Relaxed structures: amorphous Hf71Al19Zr10 oxynitride with 26% N

A learned potential made each cell by melting and quenching, and DFT then relaxed it at 0 K.

A cell of the glass, with its volume free (Al7Hf27N17O47Zr4), relaxed in r2SCAN+rVV10:
102
Lattice="10.8318 0 0 0 10.8318 0 0 0 10.8318" pbc="T T T"
Hf 7.055 5.726 0.023
O 10.571 6.884 0.065
Hf 7.86 2.545 0.399
O 1.449 1.142 0.477
Hf 2.215 5.965 0.5
N 9.342 9.766 0.453
Al 2.31 10.462 0.662
O 9.789 1.917 0.846
N 3.145 4.119 0.796
Al 10.65 8.543 0.817
Hf 7.534 9.05 0.845
Al 9.976 5.275 0.878
O 6.11 7.278 0.883
O 7.152 0.674 1.033
N 6.199 4.059 1.087
O 4.43 1.439 1.476
N 3.62 7.28 1.643
O 5.419 9.653 1.68
O 10.688 4.179 2.119
N 8.519 5.793 2.111
O 1.247 6.363 2.262
O 2.632 10.052 2.293
Zr 3.869 3.196 2.498
O 7.952 2.702 2.576
O 0.081 8.615 2.622
Hf 5.452 7.825 2.74
Al 7.502 0.913 2.81
Hf 10.011 2.375 2.824
O 7.593 8.438 2.815
Hf 7.087 4.616 3.016
Hf 2.229 8.115 3.008
Hf 4.387 0.078 3.277
O 9.124 0.511 3.297
O 0.764 1.264 3.291
Al 0.71 5.081 3.4
O 2.155 4.04 3.644
O 5.124 4.011 3.748
O 6.144 0.731 3.766
O 3.291 1.739 3.8
Hf 9.202 7.378 3.886
O 4.224 8.891 3.907
O 6.029 6.414 4.041
Hf 10.807 10.259 3.983
Zr 1.613 2.428 4.74
O 10.481 3.318 4.654
O 1.782 9.636 4.716
N 10.694 6.004 4.762
O 2.521 7.232 4.76
N 7.47 4.142 5.044
N 9.639 8.993 5.03
O 4.289 0.068 5.538
O 8.226 6.662 5.496
Zr 5.559 4.179 5.711
Al 6.499 7.016 5.677
O 10.762 0.559 5.838
Hf 3.387 9.073 5.823
Hf 9.241 4.733 5.91
Hf 1.463 6.369 6.242
O 5.771 8.548 6.174
N 3.065 5.136 6.547
N 2.426 2.227 6.65
O 5.73 5.883 6.77
Hf 9.44 9.902 6.791
O 7.813 0.14 6.976
O 5.583 2.637 7.015
O 2.858 7.696 7.227
Hf 4.113 1.032 7.255
O 8.758 3.125 7.28
O 0.475 4.479 7.27
Hf 1.049 0.794 7.477
Al 2.171 3.856 7.47
N 2.669 10.315 7.624
O 0.406 7.49 7.814
O 8.338 8.489 7.84
Hf 7.25 1.775 7.953
O 9.131 5.555 8.017
Hf 6.413 9.287 7.986
Hf 4.082 6.14 8.169
N 5.664 0.321 8.391
N 10.732 10.179 8.422
O 5.113 7.923 8.661
Hf 9.987 3.665 8.825
Hf 1.735 8.791 8.763
N 0.596 2.193 8.916
Hf 9.511 7.225 8.893
O 3.016 4.234 9.008
O 8.745 1.772 9.443
N 5.566 5.371 9.515
O 3.742 1.893 9.683
N 2.852 7.129 9.774
O 6.329 2.324 9.858
O 6.315 9.521 10.135
Hf 10.471 0.346 10.349
Hf 4.803 3.702 10.28
O 8.102 7.421 10.315
Hf 1.915 2.841 10.361
O 8.778 4.401 10.517
O 0.573 4.518 10.453
O 3.686 10.057 10.45
Hf 5.296 0.497 10.573
Zr 4.486 8.166 10.663
N 1.103 9.391 10.701

A cell of the glass, with its volume free (Al8Hf26N16O46Zr3), relaxed in r2SCAN+rVV10:
99
Lattice="10.6676 0 0 0 10.6676 0 0 0 10.6676" pbc="T T T"
Hf 6.821 9.268 0.071
N 6.086 4.255 0.373
O 9.753 4.866 0.625
O 7.449 6.885 0.655
N 2.847 3.67 0.843
N 1.785 8.557 0.839
O 8.773 8.941 0.891
N 1.862 1.078 1.331
Hf 10.416 1.231 1.267
O 4.021 6.615 1.542
Hf 7.467 3.082 1.551
Hf 4.488 4.634 1.716
O 1.056 5.93 1.671
Al 2.3 7.146 1.955
Al 1.915 10.003 1.984
O 7.299 1.212 2.13
Al 8.02 8.074 2.248
N 6.399 9.018 2.166
N 0.037 10.162 2.235
O 9.62 2.745 2.381
Hf 2.317 2.528 2.721
O 8.109 4.557 2.708
Hf 10.103 5.056 2.655
O 5.857 3.643 3.025
O 8.909 6.767 3.07
N 3.079 9.391 3.235
Hf 4.879 8.262 3.362
O 3.879 1.531 3.473
O 0.915 3.904 3.454
O 3.457 4.181 3.583
Zr 7.185 0.022 3.692
O 2.485 6.84 3.708
O 8.596 9.113 3.765
O 0.881 1.492 3.927
O 5.812 6.505 3.855
Al 10.037 2.446 4.133
Hf 7.116 5.156 4.316
Hf 10.58 10.337 4.27
O 0.43 8.328 4.42
O 5.512 9.82 4.546
N 8.966 0.977 4.745
O 10.58 5.722 4.708
Hf 4.84 3.021 4.754
Hf 2.036 5.213 4.824
Hf 3.591 0.014 4.892
O 6.281 1.528 4.983
Zr 9.416 7.534 4.951
Al 2.142 8.184 4.986
O 9.061 3.579 5.129
O 3.921 8.237 5.408
N 1.698 10.035 5.676
O 3.379 2.019 5.849
N 6.302 4.037 5.841
O 8.213 6.011 5.828
O 1.029 3.788 6.043
Hf 7.798 2.19 6.159
O 3.667 4.629 6.214
O 1.815 6.73 6.218
O 8.536 8.773 6.401
Hf 10.042 4.787 6.62
Al 5.265 5.158 6.923
O 3.971 10.552 7.001
O 10.034 6.741 7.213
Hf 4.81 8.528 7.156
Zr 2.496 3.051 7.269
N 5.95 6.839 7.315
O 6.284 10.009 7.526
O 8.805 0.802 7.601
Hf 7.948 7.118 7.643
Al 8.032 9.915 7.649
O 8.919 3.388 7.74
Hf 1.985 10.235 7.712
O 6.468 2.143 7.864
N 2.972 8.292 8.056
N 1.268 1.587 8.21
Hf 1.239 7.023 8.191
O 0.801 4.809 8.423
Hf 5.091 0.756 8.569
O 5.341 4.679 8.617
O 0.596 9.023 8.675
O 3.826 2.484 8.769
Hf 9.959 1.922 8.894
O 8.095 8.742 8.997
Hf 7.078 3.622 9.104
N 7.853 5.614 9.065
N 3.279 10.615 9.641
O 2.354 6.38 9.821
Hf 5.961 6.197 9.915
N 5.304 8.163 9.877
O 10.346 7.016 10.015
Hf 3.331 8.545 10.039
O 6.235 0.367 10.138
Hf 2.433 1.813 10.142
O 10.053 0.313 10.172
O 8.346 2.589 10.351
O 0.492 2.771 10.443
Al 8.873 6.154 10.489
Hf 1.152 4.877 10.562
Hf 10.545 8.957 10.64

A cell of the glass, with its volume free (Al6Hf27N16O47Zr4), relaxed in r2SCAN+rVV10:
100
Lattice="10.5842 0 0 0 10.5842 0 0 0 10.5842" pbc="T T T"
Hf 9.88 2.658 0.092
O 3.2 0.301 0.469
O 8.75 0.69 0.492
O 5.863 2.354 0.5
O 3.243 3.312 0.554
N 0.592 9.201 0.646
Hf 2.068 7.809 0.657
O 4.209 8.375 0.817
O 0.678 1.219 0.897
N 0.731 3.901 0.969
O 6.092 10.381 1.071
O 8.334 3.249 1.196
Hf 5.226 6.476 1.433
O 6.114 4.542 1.751
Hf 2.118 2.256 1.872
O 8.796 9.14 1.896
O 1.554 6.518 2.144
Hf 4.199 10.185 2.153
Hf 7.715 0.381 2.294
O 6.622 7.429 2.324
Al 5.33 2.778 2.377
O 9.039 5.831 2.548
Hf 0.246 9.848 2.585
N 2.3 9.162 2.734
N 3.895 1.571 2.789
Zr 0.346 4.976 2.79
Zr 7.811 4.086 3.07
O 4.107 6.537 3.207
N 6.898 2.109 3.296
Hf 8.287 7.58 3.424
O 9.371 0.736 3.48
O 1.263 0.837 3.575
O 1.75 3.337 3.566
O 4.667 3.863 3.715
O 9.656 3.553 3.756
O 10.224 8.337 3.77
O 7.155 9.823 3.833
Hf 2.307 7.385 3.909
O 4.397 9.573 4.13
Al 3.357 2.935 4.467
O 6.878 5.132 4.512
O 1.065 5.85 4.609
Hf 10.515 1.978 4.705
Hf 4.839 5.569 4.901
Al 5.909 9.083 4.858
Hf 2.514 10.332 4.888
O 9.064 6.643 5.134
Zr 7.283 1.175 5.201
N 6.532 7.522 5.458
N 1.488 8.662 5.474
Al 10.312 7.883 5.626
N 3.192 1.61 5.744
O 3.277 4.312 5.696
O 3.334 6.869 5.701
Al 7.631 6.012 6.01
O 0.777 0.604 6.209
N 8.954 1.716 6.209
O 0.567 3.381 6.2
O 5.951 2.329 6.31
O 9.168 9.11 6.345
N 6.309 10.236 6.267
Hf 1.659 5.213 6.488
O 3.583 9.629 6.654
O 7.962 4.323 6.773
O 5.609 5.382 6.836
Hf 4.684 0.72 6.953
O 0.505 6.993 7.111
Al 6.319 3.773 7.241
Hf 2.485 8.044 7.204
Hf 9.691 0.105 7.379
Hf 1.876 2.07 7.367
Zr 7.021 8.51 7.402
O 8.134 6.801 7.623
Hf 9.478 3.337 7.733
O 2.856 6.089 8.046
O 0.535 4.691 8.229
N 5.237 8.031 8.461
N 2.936 0.836 8.551
O 2.775 3.501 8.559
Hf 4.819 5.983 8.712
N 0.115 1.769 8.76
O 0.034 9.578 8.795
O 8.019 9.982 8.806
N 5.355 0.611 8.912
N 5.525 3.832 8.899
Hf 9.775 6.292 8.866
O 7.936 2.37 8.971
O 2.493 8.774 9.268
N 9.012 4.483 9.521
Hf 4.356 9.498 9.606
Hf 4.205 2.368 9.658
Hf 1.399 0.136 9.818
Hf 7.014 0.935 9.924
Hf 1.95 4.787 9.984
O 0.908 6.542 10.084
O 6.214 6.041 10.25
O 8.812 7.382 10.184
Hf 7.041 4.166 10.359
Hf 9.27 9.192 10.447
O 3.542 5.988 10.565

A cell of the glass, with its volume free (Al7Hf27N17O47Zr4), relaxed in r2SCAN+rVV10:
102
Lattice="10.8156 0 0 0 10.8156 0 0 0 10.8156" pbc="T T T"
Zr 4.495 1.401 0.043
O 5.978 5.423 0
O 8.828 7.005 0.005
O 4.388 3.474 0.301
O 0.448 5.803 0.345
O 8.343 4.045 0.643
O 2.601 8.206 0.813
O 10.686 8.76 0.821
O 8.256 0.037 0.864
O 6.207 2.131 1.085
O 0.315 0.617 1.267
O 3.012 1.227 1.386
Hf 2.288 6.234 1.369
O 6.686 7.775 1.437
Hf 1.862 10.011 1.471
Hf 6.069 4.081 1.577
Zr 4.69 8.354 1.566
Hf 9.897 6.666 1.734
Hf 1.514 2.497 1.933
O 5.619 10.35 2.014
N 4.161 6.397 2.107
Hf 9.672 10.032 2.132
Al 9.141 3.65 2.182
Hf 7.017 0.878 2.447
O 1.901 4.424 2.446
O 10.418 2.601 2.772
O 0.86 6.976 2.78
O 3.347 9.786 2.841
O 7.628 3.101 3.023
N 8.952 8.142 2.99
Al 7.152 7.632 3.116
N 9.575 5.147 3.169
O 6.82 5.817 3.331
N 0.568 9.763 3.33
O 4.989 3.881 3.351
O 8.55 0.131 3.581
O 1.768 1.498 3.637
Al 4.966 10.018 3.8
Zr 4.715 5.982 4.03
N 5.581 8.211 3.962
Hf 0.984 5.342 4.168
N 6.05 0.723 4.353
Hf 10.415 8.344 4.548
Hf 7.946 4.664 4.575
Hf 2.045 10.449 4.628
Zr 0.07 2.19 4.864
O 2.821 5.934 4.91
Hf 5.115 2.582 5.004
O 3.849 9.776 5.243
N 0.081 6.62 5.539
N 0.677 3.943 5.594
Hf 7.691 10.712 5.604
O 8.919 9.021 5.787
O 9.623 0.834 5.882
O 3.533 3.527 5.932
N 6.498 3.686 5.916
N 1.504 1.087 5.998
O 9.066 3.403 5.988
O 8.247 5.967 6.14
N 5.194 6.241 6.142
N 0.929 9.276 6.058
Hf 4.734 8.31 6.315
O 4.473 1.3 6.476
N 6.462 9.335 6.748
Hf 10.165 5.058 6.835
Al 7.69 2.761 7.021
Hf 3.329 5.284 6.964
Hf 0.119 0.051 7.119
Hf 1.072 7.572 7.184
Hf 7.943 7.872 7.248
Hf 2.779 2.136 7.33
Al 6.33 5.158 7.332
N 7.419 0.984 7.434
O 3.096 7.373 7.428
O 1.212 5.586 7.723
Hf 5.419 0.236 7.899
O 9.846 7.299 7.929
O 4.031 9.604 7.935
O 0.979 1.624 8.287
O 4.858 4.831 8.308
O 2.614 3.801 8.428
O 7.512 3.883 8.389
O 6.908 6.553 8.353
O 4.012 1.526 8.921
O 10.062 4.422 8.863
N 10.098 10.342 9.05
O 1.154 8.058 9.158
O 7.957 8.85 9.181
Hf 3.089 8.747 9.508
Hf 8.13 0.267 9.571
Hf 1.149 4.604 9.619
Al 8.685 3.67 9.729
Hf 10.027 8.33 9.747
O 6.081 0.323 9.833
O 9.153 1.958 9.811
Al 4.466 4.844 10.003
Hf 0.519 0.926 10.054
N 2.214 10.479 10.234
O 2.903 5.645 10.296
Hf 6.763 7.311 10.287
N 4.939 8.241 10.318
O 1.02 2.911 10.759

A cell of the glass, with its volume free (Al8Hf26N16O46Zr3), relaxed in r2SCAN+rVV10:
99
Lattice="10.6523 0 0 0 10.6523 0 0 0 10.6523" pbc="T T T"
O 0.582 0.779 0.029
Hf 9.541 4.575 0.275
O 0.457 3.384 0.404
O 3.324 6.354 0.355
O 8.102 3.063 0.571
O 0.527 6.003 0.762
O 8.471 9.772 0.838
O 5.727 6.812 0.968
N 0.336 8.864 0.989
Hf 2.134 10.134 0.976
O 4.084 0.285 1.111
Hf 6.886 8.49 1.112
Zr 4.054 2.418 1.236
O 2.838 4.078 1.439
Al 0.442 1.96 1.487
O 5.294 4.251 1.531
O 8.694 5.004 1.977
O 2.097 1.383 2.084
Hf 4.078 5.785 2.108
N 2.833 8.606 2.211
O 5.783 1.957 2.332
Hf 7.063 3.655 2.326
O 8.357 7.651 2.346
O 9.991 0.743 2.36
Hf 1.168 7.459 2.366
N 6.014 9.579 2.483
Hf 9.41 9.457 2.735
O 0.191 2.902 3.035
Al 8.438 6.142 3.339
N 2.228 5.909 3.404
Hf 4.357 8.904 3.538
Hf 6.524 0.582 3.646
O 7.821 2.344 3.77
N 4.747 6.883 3.836
Al 2.161 1.494 3.852
N 0.28 8.552 3.88
N 7.09 4.942 3.95
O 10.116 6.001 4.04
Hf 0.846 4.45 4.147
Hf 9.63 1.617 4.341
N 8.329 10.324 4.332
O 3.258 0.194 4.366
O 2.629 3.073 4.376
O 0.813 0.82 4.769
O 8.037 7.459 4.948
O 5.661 9.974 5.058
O 5.605 1.835 5.176
Hf 3.003 6.487 5.177
O 10.044 3.509 5.295
Hf 6.086 6.127 5.267
O 3.288 8.512 5.294
Hf 1.508 9.608 5.342
Al 7.201 9.058 5.513
Hf 9.978 7.44 5.598
Zr 7.13 3.008 5.812
O 4.38 5.001 5.823
Al 3.125 3.682 5.981
N 1.682 4.857 6.114
Hf 4.272 0.514 6.236
O 10.304 9.378 6.342
O 1.43 7.47 6.369
O 6.039 7.842 6.356
N 8.707 1.812 6.478
O 7.051 4.89 6.675
N 9.765 6.067 7.146
N 2.39 10.368 7.064
N 3.457 2.293 7.156
O 7.61 9.537 7.23
Hf 10.297 3.4 7.281
Hf 9.238 0.019 7.484
Al 0.971 5.95 7.534
O 6.329 2.489 7.7
O 5.075 10.263 7.849
O 0.267 1.603 7.877
Al 6.074 8.644 8.024
Hf 8.032 5.713 8.225
Hf 2.648 8.543 8.184
O 4.402 7.709 8.422
Hf 2.041 1.106 8.616
O 0.85 4.433 8.648
Hf 4.606 3.165 8.68
O 8.904 3.853 8.802
O 6.8 7.154 8.792
O 3.657 4.897 8.979
N 1.495 7.027 8.979
O 10.059 9.368 9.052
O 6.29 4.57 9.345
O 8.661 0.818 9.367
Hf 7.518 2.427 9.384
Zr 5.109 6.238 9.741
N 2.776 9.959 9.675
Hf 4.789 0.034 9.929
N 3.236 2.243 9.932
O 9.004 6.303 9.993
Hf 10.556 7.625 10.035
O 6.109 9.249 9.984
O 5.708 1.88 10.162
Hf 2.017 4.85 10.347
Al 9.746 10.43 10.464

A cell of the glass, with its volume free (Al7Hf27N17O47Zr4), relaxed in r2SCAN+rVV10:
102
Lattice="10.7906 0 0 0 10.7906 0 0 0 10.7906" pbc="T T T"
O 10.335 8.779 0.039
O 5.43 5.868 0.103
O 7.973 7.189 0.138
O 9.07 2.229 0.239
O 9.699 4.743 0.313
O 5.359 1.886 0.637
Zr 8.317 9.343 0.594
Al 3.885 0.955 0.764
O 2.4 2.008 0.791
O 7.128 3.784 0.922
Hf 1.285 8.843 1.028
Zr 10.674 1.248 1.107
Hf 7.334 1.688 1.172
N 4.05 4.145 1.384
O 1.281 4.853 1.633
Hf 8.519 5.597 1.603
N 8.973 0.167 1.795
O 3.809 7.206 1.863
O 3.666 10.436 1.864
O 0.973 10.538 2.123
O 7.077 9.214 2.336
Hf 2.428 3.499 2.437
O 0.424 2.544 2.468
Hf 4.909 5.482 2.612
O 6.845 6.101 2.579
O 9.262 7.084 2.691
O 1.344 7.982 2.876
O 6.802 1.525 3.079
O 8.758 4.209 3.187
Hf 2.553 0.137 3.46
O 3.666 1.884 3.479
O 3.12 5.305 3.686
Hf 7.173 7.791 3.692
Hf 8.174 10.788 3.718
O 5.785 4.05 3.818
Hf 3.324 7.707 3.824
Hf 10.334 3.356 4.118
Hf 10.554 7.646 4.247
N 5.175 7.066 4.293
N 9.466 1.401 4.545
Hf 5.428 2.221 4.548
O 1.628 3.462 4.48
N 8.837 8.884 4.474
N 0.056 5.614 4.628
N 3.447 9.582 4.733
Hf 7.532 4.577 4.802
O 1.454 1.013 4.941
Al 1.842 5.241 4.925
O 0.642 9.426 5.186
O 6.582 0.644 5.318
O 7.578 6.424 5.444
Al 10.674 0.298 5.537
O 2.351 7.022 5.521
O 6.518 8.917 5.563
N 9.212 3.783 5.996
N 6.594 3.21 6.111
Zr 5.009 10.24 6.112
O 4.124 1.698 6.223
Hf 5.683 7.083 6.325
Zr 8.277 1.882 6.394
Hf 2.025 2.381 6.356
Hf 8.516 8.685 6.534
Hf 2.023 8.883 6.571
N 1.693 4.526 6.714
Hf 10.392 5.372 6.703
N 9.164 10.59 6.653
N 10.156 7.445 6.787
O 0.334 1.454 7.081
O 4.32 8.41 7.09
N 4.962 5.473 7.369
O 3.043 10.435 7.408
Al 6.086 4.022 7.7
Hf 2.97 5.674 7.732
O 7.13 7.636 7.779
N 5.607 0.023 8.143
O 0.611 9.459 8.07
Al 4.287 1.502 8.201
O 2.108 7.459 8.186
O 2.656 2.309 8.291
Hf 10.131 0.225 8.456
N 8.422 1.742 8.51
O 5.198 2.911 8.786
N 10.478 5.559 8.814
Hf 0.15 7.609 8.923
Al 7.246 0.274 8.989
N 7.294 4.659 9.004
Hf 4.062 9.545 8.971
O 8.567 9.779 9.184
Hf 9.056 3.615 9.48
Hf 6.754 6.606 9.47
O 5.025 7.881 9.606
O 2.913 5.186 9.667
O 3.586 0.636 9.81
Al 1.897 1.799 9.813
O 0.558 3.036 9.869
O 0.664 0.502 10.096
Hf 0.9 4.927 10.519
O 2.879 8.902 10.548
O 6.987 0.038 10.745
Hf 5.404 3.814 10.687
Hf 3.591 6.908 10.729
O 1.345 6.989 10.706
